Relaxed point defects in BeZnSi2As4 (I-4)

Each is one defect in a periodic cell, named by the atoms that it adds and removes. Nearby atoms may have rearranged, and its site needn't be the most stable one. Unless it was free, the lattice is the bulk crystal's, which may come from another functional.

Si in place of one As atom (As23Be6Si13Zn6, atomic moments summing to 0.5 μB), relaxed in r2SCAN:
48
Lattice="2.7319 -8.1958 -5.4053 2.7319 8.1958 -5.4053 8.1958 -2.7319 5.4053" pbc="T T T"
Zn 5.469 -2.739 -8.106
As 6.935 -4.098 -6.704
As 4.018 -1.381 -6.695
As 9.496 -1.378 -6.699
As 6.904 1.387 -6.708
As 4.017 4.081 -6.702
Si 5.483 -5.467 -5.422
Be 2.734 -2.745 -5.401
Be 8.207 -2.732 -5.402
Si 5.462 0.006 -5.423
Si 10.919 0.003 -5.401
As 6.855 -6.908 -4.125
As 4.099 -4.043 -4.115
As 9.556 -4.031 -4.116
As 6.829 -1.424 -4.106
As 12.301 -1.429 -4.112
As 4.086 1.436 -4.131
As 9.536 1.441 -4.095
As 6.836 4.047 -4.131
As 4.091 6.895 -4.107
Si 5.473 -8.195 -2.704
Zn 2.727 -5.462 -2.705
Zn 8.201 -5.465 -2.717
Si 5.461 -2.735 -2.699
Si 10.923 -2.728 -2.712
Zn 2.739 0.003 -2.716
Zn 8.161 0.018 -2.682
Si 5.514 2.695 -2.734
Zn 8.2 5.446 -2.698
As 9.626 -6.822 -1.294
As 6.767 -4.113 -1.303
As 4.16 -1.353 -1.298
As 9.619 -1.345 -1.282
As 1.303 1.35 -1.296
Si 6.721 1.359 -1.254
As 9.64 4.115 -1.28
Be 5.466 -5.454 0
Si 2.724 -2.731 -0.018
Si 8.193 -2.737 0.005
Be 0.01 0.001 0.003
Be 5.484 -0.028 -0.016
Be 10.922 0 0.006
Si 8.189 2.707 -0.03
As 9.575 -4.173 1.293
As 6.819 -1.315 1.307
As 9.578 1.298 1.309
Si 8.194 -5.456 2.709
Si 8.2 -0.005 2.703

Si in place of one As atom (As47Be12Si25Zn12, charge -1), relaxed in r2SCAN:
96
Lattice="-8.1958 -8.1958 -5.4053 8.1958 -8.1958 -5.4053 5.4639 -5.4639 10.8106" pbc="T T T"
Be -0.001 -16.388 -10.808
Zn 0.002 -13.658 -8.102
As 1.432 -15.012 -6.693
As -1.438 -12.302 -6.701
As 4.029 -12.307 -6.699
Be 2.728 -13.654 -5.391
Si 0.006 -10.931 -5.409
Si 5.458 -10.926 -5.403
Be -2.737 -8.2 -5.407
As 4.076 -14.967 -4.096
As -1.372 -14.937 -4.108
As 1.361 -12.361 -4.105
As 6.834 -12.366 -4.107
As -6.839 -9.492 -4.108
As -1.375 -9.491 -4.11
As 4.084 -9.489 -4.103
As -4.088 -6.899 -4.106
As 1.376 -6.898 -4.11
As 6.84 -6.892 -4.108
Si 0.04 -13.698 -2.668
Si 5.445 -13.654 -2.7
Zn -2.73 -10.926 -2.697
Zn 2.736 -10.943 -2.703
Zn 8.193 -10.928 -2.703
Si -5.469 -8.191 -2.697
Si 0.004 -8.199 -2.704
Si 5.466 -8.195 -2.702
Zn -2.727 -5.462 -2.703
Zn 2.738 -5.464 -2.704
Zn 2.672 -16.334 -2.638
As 4.16 -17.741 -1.309
Si 1.271 -15.062 -1.275
As 6.753 -15.034 -1.297
As -1.3 -12.282 -1.311
As 4.164 -12.282 -1.28
As -4.169 -9.567 -1.294
As 1.295 -9.583 -1.295
As 6.764 -9.569 -1.293
As -1.297 -6.824 -1.298
As 4.159 -6.826 -1.295
As 1.293 -4.107 -1.3
Si 2.732 -19.112 -0.004
Be 0.008 -16.386 -0.01
Be 5.451 -16.388 0.002
Si -2.72 -13.654 -0.007
Si 2.685 -13.696 -0.049
Si 8.188 -13.658 -0.004
Be -0.007 -10.938 0.004
Be 5.464 -10.926 -0.003
Be 10.926 -10.926 0.002
Si -2.738 -8.188 0.007
Si 2.73 -8.207 -0.002
Si 8.191 -8.194 0.012
Be -0.003 -5.462 -0.002
Be 5.465 -5.469 -0.003
Si 2.732 -2.735 -0.007
As 1.356 -17.688 1.304
As 6.817 -17.683 1.298
As 4.103 -15.079 1.292
As 9.571 -15.086 1.3
As -4.103 -12.224 1.297
As 1.369 -12.22 1.292
As 6.819 -12.218 1.301
As -1.359 -9.631 1.299
As 4.111 -9.63 1.305
As 9.587 -9.622 1.3
As 1.356 -6.761 1.295
As 4.11 -4.166 1.296
Si 2.742 -16.388 2.692
Si 8.197 -16.389 2.705
Zn 0.009 -13.656 2.683
Zn 5.459 -13.664 2.697
Zn 10.93 -13.652 2.706
Si -2.735 -10.926 2.711
Si 2.72 -10.928 2.7
Si 8.201 -10.915 2.698
Zn -0.004 -8.194 2.704
Zn 5.484 -8.191 2.699
Si 2.735 -5.468 2.702
As 1.432 -15.018 4.102
As 6.898 -15.009 4.108
As -1.429 -12.312 4.105
As 4.018 -12.309 4.107
As 9.493 -12.297 4.109
As 6.898 -9.555 4.118
As 1.431 -9.547 4.115
As 4.035 -6.842 4.11
As 1.435 -4.089 4.107
Be 8.199 -13.655 5.404
Si -0.005 -10.929 5.405
Si 5.459 -10.934 5.391
Be 2.73 -8.189 5.408
As 4.088 -9.489 6.7
As 6.842 -6.905 6.698
Si 5.46 -8.184 8.106
As 4.16 -6.819 9.521

Si in place of one As atom (As47Be12Si25Zn12, charge +1), loosely relaxed in r2SCAN:
96
Lattice="-8.1958 -8.1958 -5.4053 8.1958 -8.1958 -5.4053 5.4639 -5.4639 10.8106" pbc="T T T"
Zn 0.005 -13.657 -8.1
As 1.438 -15.015 -6.691
As -1.435 -12.297 -6.699
As 4.032 -12.302 -6.694
Be -2.737 -13.653 -5.413
Be 2.713 -13.642 -5.397
Si -5.457 -10.927 -5.392
Si -0.01 -10.908 -5.413
Si 5.476 -10.932 -5.408
Be -8.183 -8.204 -5.402
Be -2.741 -8.191 -5.396
Be 2.733 -8.205 -5.394
As -1.391 -14.937 -4.12
As 6.84 -12.366 -4.101
As 1.374 -12.32 -4.123
As -6.839 -9.499 -4.099
As -1.382 -9.481 -4.099
As 4.1 -9.49 -4.106
As -4.082 -6.894 -4.095
As 1.372 -6.9 -4.095
As 6.857 -6.917 -4.094
As 4.023 -14.918 -4.037
Zn 2.706 -16.484 -2.669
Si 0.022 -13.66 -2.738
Si 5.456 -13.642 -2.667
Zn -2.727 -10.92 -2.7
Zn 2.744 -10.926 -2.697
Zn 8.203 -10.934 -2.69
Si -5.467 -8.192 -2.698
Si -0.014 -8.197 -2.68
Si 5.469 -8.199 -2.691
Zn -2.727 -5.46 -2.692
Zn 2.725 -5.48 -2.681
As 4.167 -17.76 -1.256
Si 1.247 -14.964 -1.262
As 6.758 -15.037 -1.286
As -1.277 -12.275 -1.293
As 4.181 -12.246 -1.27
As -4.174 -9.569 -1.278
As 1.303 -9.565 -1.29
As 6.767 -9.576 -1.289
As -1.321 -6.814 -1.263
As 4.168 -6.821 -1.291
As 1.305 -4.11 -1.283
Be 5.463 -16.382 0.02
Si -2.711 -13.659 -0.019
Si 2.734 -13.654 -0.01
Si 8.194 -13.665 0.01
Be -5.451 -10.937 0.007
Be 0.014 -10.923 0.002
Be 5.476 -10.907 0.021
Si -2.769 -8.203 0.043
Si 2.737 -8.194 0.012
Si 8.18 -8.181 -0.003
Be -0.005 -5.471 0.016
As -1.282 -15.084 1.245
As 1.373 -17.713 1.318
As 6.817 -17.687 1.304
As 4.116 -15.078 1.306
As 9.573 -15.095 1.306
As -4.101 -12.236 1.303
As 1.362 -12.207 1.313
As 6.814 -12.232 1.3
As -1.356 -9.62 1.314
As 4.117 -9.62 1.312
As 9.537 -9.63 1.307
As 1.362 -6.755 1.305
As 4.116 -4.163 1.307
Si 2.74 -16.383 2.705
Si 8.192 -16.39 2.708
Zn 0.02 -13.651 2.706
Zn 5.466 -13.656 2.715
Zn 10.939 -13.67 2.709
Si 8.19 -10.956 2.709
Si -2.73 -10.936 2.7
Si 2.741 -10.917 2.716
Zn 0.01 -8.186 2.716
Zn 5.476 -8.183 2.706
Si 2.738 -5.458 2.711
As 1.436 -15.018 4.117
As 6.901 -15.006 4.114
As -1.435 -12.304 4.117
As 4.023 -12.31 4.121
As 9.498 -12.319 4.12
As 6.889 -9.573 4.099
As 1.434 -9.549 4.123
As 4.035 -6.839 4.119
As 1.436 -4.092 4.128
Si 10.934 -10.962 5.429
Si 0.001 -10.927 5.418
Si 5.457 -10.944 5.411
Be 8.255 -8.317 5.358
Be 2.734 -8.191 5.415
As 4.104 -9.486 6.707
Si 5.509 -8.205 8.089
As 4.193 -6.821 9.504
